Relaxed structures: R-3m Sr3P2O8(0001) on P212121 BeO2H2(011)

3 cells of Sr3P2O8(0001) on 2 of BeO2H2(011), with [1-100] along [100]; the film is strained by +3.4% and −4.6% in the plane and +0.8% along its normal. The learned potential PET-MAD placed the film on the substrate, for up to three pairs of terminations. DFT then relaxed up to 6 Å on each side of the interface, with the rest of the substrate held and the rest of the film rigid, and the same atoms of each slab alone.

The interface (32 Be, 64 H, 136 O, 18 P and 27 Sr atoms), relaxed in r2SCAN+rVV10:
277
Lattice="-8.8638 0 0 -4.4319 -8.3211 0 0 0 48" pbc="T T F"
H -9.549 -2.441 6.641
H -5.117 -2.441 6.641
O -10.369 -2.91 6.816
O -5.937 -2.91 6.816
H -7.865 -0.892 6.772
H -3.433 -0.892 6.772
H -9.989 -4.054 7.328
H -5.558 -4.054 7.328
O -7.933 -1.278 7.644
O -3.501 -1.278 7.644
H -10.53 -7.539 7.92
H -6.098 -7.539 7.92
O -9.573 -7.581 8.015
O -5.142 -7.581 8.015
O -9.766 -4.904 8.02
O -5.334 -4.904 8.02
Be -6.751 -2.329 8.064
Be -2.319 -2.329 8.064
Be -8.966 -6.167 8.178
Be -4.534 -6.167 8.178
H -8.318 -3.813 8.547
H -3.886 -3.813 8.547
Be -8.971 -0.615 8.705
Be -4.539 -0.615 8.705
O -12 -6.188 8.842
O -7.568 -6.188 8.842
O -7.435 -3.563 8.878
O -3.003 -3.563 8.878
Be -10.98 -4.924 9.079
Be -6.548 -4.924 9.079
O -5.771 -1.557 9.134
O -1.339 -1.557 9.134
H -11.98 -6.946 9.457
H -7.548 -6.946 9.457
H -7.217 -0.675 9.939
H -2.785 -0.675 9.939
H -5.577 -1.967 9.995
H -1.145 -1.967 9.995
O -8.095 -0.268 10.059
O -3.664 -0.268 10.059
O -10.373 -5.116 10.582
O -5.941 -5.116 10.582
H -7.847 -3.448 10.61
H -3.415 -3.448 10.61
H -9.483 -4.739 10.714
H -5.051 -4.739 10.714
H -9.888 -6.796 11.143
H -5.456 -6.796 11.143
O -8.043 -3.845 11.48
O -3.611 -3.845 11.48
Be -8.705 -0.393 11.568
Be -4.274 -0.393 11.568
O -9.603 -1.755 11.815
O -5.171 -1.755 11.815
O -9.684 -7.441 11.851
O -5.253 -7.441 11.851
Be -11.238 -4.8 11.944
Be -6.806 -4.8 11.944
H -6.064 -1.466 12.101
H -1.632 -1.466 12.101
H -8.28 -6.413 12.378
H -3.848 -6.413 12.378
Be -9.022 -3.079 12.535
Be -4.59 -3.079 12.535
O -7.468 -0.438 12.628
O -3.037 -0.438 12.628
O -11.819 -6.124 12.665
O -7.387 -6.124 12.665
Be -10.921 -7.486 12.911
Be -6.489 -7.486 12.911
O -10.259 -4.034 12.999
O -5.827 -4.034 12.999
H -7.672 -1.083 13.336
H -3.24 -1.083 13.336
H -7.232 -3.141 13.732
H -2.8 -3.141 13.732
H -10.056 -4.426 13.873
H -5.624 -4.426 13.873
O -8.124 -2.763 13.883
O -3.692 -2.763 13.883
O -10.34 -7.62 14.413
O -5.908 -7.62 14.413
H -7.84 -5.957 14.423
H -3.408 -5.957 14.423
H -9.448 -7.242 14.564
H -5.016 -7.242 14.564
H -5.456 -0.978 14.959
H -1.024 -0.978 14.959
O -8.043 -6.349 15.297
O -3.611 -6.349 15.297
Be -8.706 -2.897 15.385
Be -4.274 -2.897 15.385
O -9.603 -4.258 15.631
O -5.171 -4.258 15.631
O -9.684 -1.624 15.667
O -5.253 -1.624 15.667
Be -11.238 -7.303 15.76
Be -6.806 -7.303 15.76
H -10.496 -3.97 15.917
H -6.064 -3.97 15.917
H -8.28 -0.596 16.195
H -3.848 -0.596 16.195
Be -9.022 -5.583 16.352
Be -4.59 -5.583 16.352
O -7.468 -2.942 16.445
O -3.037 -2.942 16.445
O -7.387 -0.307 16.481
O -2.955 -0.307 16.481
Be -6.489 -1.669 16.727
Be -2.058 -1.669 16.727
O -10.259 -6.537 16.815
O -5.827 -6.537 16.815
H -7.667 -3.588 17.147
H -3.252 -3.573 17.157
H -11.698 -5.631 17.599
H -7.258 -5.64 17.579
H -10.087 -6.906 17.705
H -5.628 -6.914 17.695
O -8.148 -5.258 17.711
O -3.729 -5.271 17.755
O -1.45 -1.804 18.224
H -3.385 -0.187 18.152
O -5.918 -1.803 18.257
H -7.822 -0.122 18.292
H -9.433 -1.402 18.36
H -5.016 -1.433 18.375
H -9.838 -3.402 18.771
H -5.245 -3.431 18.958
O -3.608 -0.572 19.025
Be -8.798 -5.399 19.193
O -8.018 -0.521 19.16
Be -4.277 -5.462 19.311
O -9.662 -6.77 19.401
O -5.227 -6.824 19.412
O -9.804 -4.14 19.416
O -5.343 -4.202 19.547
Be -2.371 -1.488 19.545
Be -6.747 -1.414 19.623
H -6.099 -6.535 19.726
H -10.526 -6.513 19.794
Be -8.959 -8.064 20.089
Be -2.331 -4.21 20.119
Be -4.622 -8.116 20.194
Be -6.721 -4.132 20.201
H -8.348 -2.866 20.215
O -2.962 -2.807 20.242
O -7.618 -5.332 20.301
O -3.086 -5.47 20.391
O -7.407 -2.737 20.42
H -3.85 -2.754 20.609
O -5.643 -0.805 20.63
O -1.345 -0.827 20.637
H -7.705 -6.172 20.886
H -7.059 -7.985 21.003
O -7.92 -7.573 21.193
H -12.148 -6.837 21.161
O -12.716 -7.597 21.484
H -1.388 -1.135 21.565
H -5.893 -0.784 21.562
H -12.604 -8.033 22.46
Sr -3.66 -5.369 23.226
Sr -8.059 -2.889 23.29
Sr -8.107 -8.27 23.444
O -1.534 -1.503 23.512
O -3.646 -2.838 23.625
O -10.512 -7.047 23.715
O -8.056 -5.62 23.747
O -5.959 -4.284 23.66
O -8.088 -0.234 23.691
O -10.305 -3.991 23.815
O -5.831 -6.777 23.917
O -5.846 -1.223 23.853
P -2.228 -2.716 24.188
P -6.634 -5.527 24.309
P -6.68 -0.011 24.306
Sr -9.62 -5.599 25.699
O -3.566 -5.354 25.661
Sr -5.161 -2.876 25.695
O -8.043 -2.651 25.663
O -2.278 -2.493 25.716
Sr -0.769 -0.119 25.709
O -11.243 -8.224 25.823
O -8.044 -8.112 25.756
O -6.686 -5.326 25.835
P -3.681 -5.49 27.185
P -8.118 -2.734 27.193
P -8.124 -8.256 27.274
O -4.46 -6.758 27.603
O -8.893 -3.996 27.641
O -4.387 -4.226 27.74
O -8.838 -1.472 27.733
O -4.454 -1.217 27.675
O -8.846 -6.999 27.812
O -11.13 -5.562 27.782
O -6.697 -2.781 27.772
O -2.265 -0.004 27.831
Sr -11.122 -8.277 28.255
Sr -6.69 -5.504 28.255
Sr -2.258 -2.73 28.255
Sr -5.222 -8.293 29.844
Sr -9.654 -5.52 29.844
Sr -5.222 -2.746 29.844
O -9.614 -8.244 30.328
O -5.183 -5.47 30.328
O -9.614 -2.696 30.328
O -7.433 -7.031 30.406
O -11.921 -6.788 30.404
O -3.001 -4.257 30.406
O -7.489 -4.014 30.404
O -7.433 -1.484 30.406
O -3.057 -1.241 30.404
P -8.194 -8.281 30.909
P -3.763 -5.508 30.909
P -8.194 -2.734 30.909
O -5.131 -8.285 32.295
O -9.563 -5.512 32.295
O -5.131 -2.738 32.295
Sr -11.127 -8.286 32.366
O -8.254 -8.284 32.438
Sr -6.695 -5.512 32.366
O -3.822 -5.511 32.438
O -8.254 -2.737 32.438
Sr -2.263 -2.738 32.366
P -5.193 -8.289 33.824
P -9.625 -5.515 33.824
P -5.193 -2.742 33.824
O -5.899 -7.009 34.329
O -10.386 -6.766 34.326
O -10.331 -4.236 34.329
O -5.954 -3.992 34.326
O -5.899 -1.462 34.329
O -1.522 -1.218 34.326
O -8.205 -5.554 34.405
O -3.773 -2.78 34.405
O -8.205 -0.006 34.405
Sr -8.167 -8.277 34.89
Sr -3.736 -5.504 34.89
Sr -8.167 -2.73 34.89
Sr -11.131 -8.293 36.48
Sr -6.7 -5.52 36.48
Sr -2.268 -2.746 36.48
O -6.695 -8.281 36.953
O -4.524 -7.025 37.012
O -8.965 -6.783 37.025
O -11.127 -5.507 36.953
O -8.956 -4.251 37.012
O -4.533 -4.009 37.025
O -6.695 -2.734 36.953
O -4.524 -1.477 37.012
O -8.965 -1.235 37.025
P -5.266 -8.286 37.51
P -9.698 -5.512 37.51
P -5.266 -2.739 37.51
O -11.012 -8.272 38.918
O -6.58 -5.499 38.918
O -2.148 -2.725 38.918
Sr -8.246 -8.305 39.037
O -5.322 -8.274 39.042
O -9.754 -5.5 39.042
Sr -3.814 -5.532 39.037
Sr -8.246 -2.758 39.037
O -5.322 -2.727 39.042
P -11.137 -8.296 40.456
P -6.705 -5.522 40.456
P -2.274 -2.748 40.456
O -7.498 -6.764 40.921
O -3.066 -3.99 40.921
O -7.498 -1.217 40.921
O -11.866 -7.028 40.954
O -7.434 -4.254 40.954
O -3.002 -1.481 40.954
O -5.316 -5.575 41.099
O -9.748 -2.801 41.099
O -5.316 -0.028 41.099
Sr -5.305 -8.271 41.363
Sr -9.737 -5.498 41.363
Sr -5.305 -2.724 41.363

The strained slab of R-3m Sr3P2O8(0001) alone (72 O, 18 P and 27 Sr atoms), relaxed in r2SCAN+rVV10:
117
Lattice="-8.8638 0 0 -4.4319 -8.3211 0 0 0 32" pbc="T T F"
Sr -8.083 -8.248 7.005
Sr -3.651 -5.475 7.005
Sr -8.083 -2.7 7.005
O -10.433 -7.014 7.339
O -8.064 -5.662 7.266
O -6.002 -4.241 7.338
O -3.632 -2.888 7.266
O -1.57 -1.467 7.338
O -8.064 -0.114 7.266
O -5.835 -6.741 7.505
O -10.267 -3.967 7.504
O -5.835 -1.194 7.504
P -11.111 -8.284 7.905
P -6.679 -5.51 7.904
P -2.247 -2.737 7.904
O -8.055 -8.167 9.324
Sr -9.582 -5.599 9.334
O -3.623 -5.393 9.324
Sr -5.151 -2.826 9.334
O -8.055 -2.619 9.324
Sr -0.719 -0.052 9.334
O -11.238 -8.158 9.436
O -6.806 -5.384 9.436
O -2.374 -2.611 9.436
P -8.123 -8.261 10.855
P -3.691 -5.487 10.855
P -8.123 -2.713 10.855
O -4.458 -6.754 11.295
O -8.89 -3.98 11.295
O -4.458 -1.206 11.295
O -6.697 -8.313 11.415
O -8.839 -6.997 11.387
O -11.128 -5.539 11.414
O -4.407 -4.223 11.387
O -6.696 -2.766 11.414
O -8.839 -1.449 11.387
Sr -11.125 -8.265 11.887
Sr -6.693 -5.491 11.887
Sr -2.261 -2.717 11.887
Sr -5.225 -8.281 13.477
Sr -9.657 -5.507 13.477
Sr -5.225 -2.733 13.477
O -9.618 -8.231 13.961
O -7.436 -7.018 14.039
O -11.924 -6.775 14.037
O -5.186 -5.457 13.961
O -3.005 -4.245 14.039
O -7.492 -4.002 14.037
O -9.618 -2.684 13.961
O -7.436 -1.471 14.039
O -3.061 -1.228 14.037
P -8.198 -8.269 14.542
P -3.766 -5.495 14.542
P -8.198 -2.721 14.542
O -5.135 -8.273 15.928
O -9.566 -5.499 15.928
O -5.135 -2.725 15.928
Sr -11.13 -8.273 15.999
Sr -6.698 -5.499 15.999
Sr -2.266 -2.725 15.999
O -8.257 -8.272 16.07
O -3.826 -5.498 16.07
O -8.257 -2.724 16.07
P -5.197 -8.276 17.457
P -9.628 -5.503 17.457
P -5.197 -2.729 17.457
O -12.64 -8.315 18.038
O -5.903 -6.997 17.962
O -10.389 -6.753 17.959
O -8.208 -5.541 18.038
O -10.334 -4.223 17.962
O -5.957 -3.979 17.959
O -3.776 -2.768 18.038
O -5.903 -1.449 17.962
O -1.526 -1.206 17.959
Sr -8.171 -8.265 18.523
Sr -3.739 -5.491 18.523
Sr -8.171 -2.717 18.523
Sr -11.135 -8.281 20.112
Sr -6.703 -5.507 20.112
Sr -2.271 -2.733 20.112
O -6.698 -8.268 20.586
O -4.527 -7.012 20.644
O -11.13 -5.495 20.586
O -8.959 -4.238 20.644
O -6.698 -2.721 20.586
O -4.527 -1.465 20.644
O -8.969 -6.77 20.658
O -4.537 -3.996 20.658
O -8.969 -1.223 20.658
P -5.269 -8.273 21.143
P -9.701 -5.5 21.143
P -5.269 -2.726 21.143
O -11.015 -8.26 22.551
O -6.583 -5.486 22.551
O -2.151 -2.712 22.551
Sr -8.249 -8.293 22.67
O -5.325 -8.261 22.675
O -9.757 -5.488 22.675
Sr -3.817 -5.519 22.67
Sr -8.249 -2.745 22.67
O -5.325 -2.714 22.675
P -11.14 -8.283 24.089
P -6.709 -5.509 24.089
P -2.277 -2.735 24.089
O -11.869 -7.016 24.587
O -7.501 -6.751 24.554
O -7.438 -4.242 24.587
O -3.069 -3.978 24.554
O -3.006 -1.468 24.587
O -7.501 -1.204 24.554
O -5.319 -5.562 24.732
O -9.751 -2.788 24.732
O -5.319 -0.015 24.732
Sr -5.308 -8.259 24.996
Sr -9.74 -5.485 24.996
Sr -5.308 -2.711 24.996
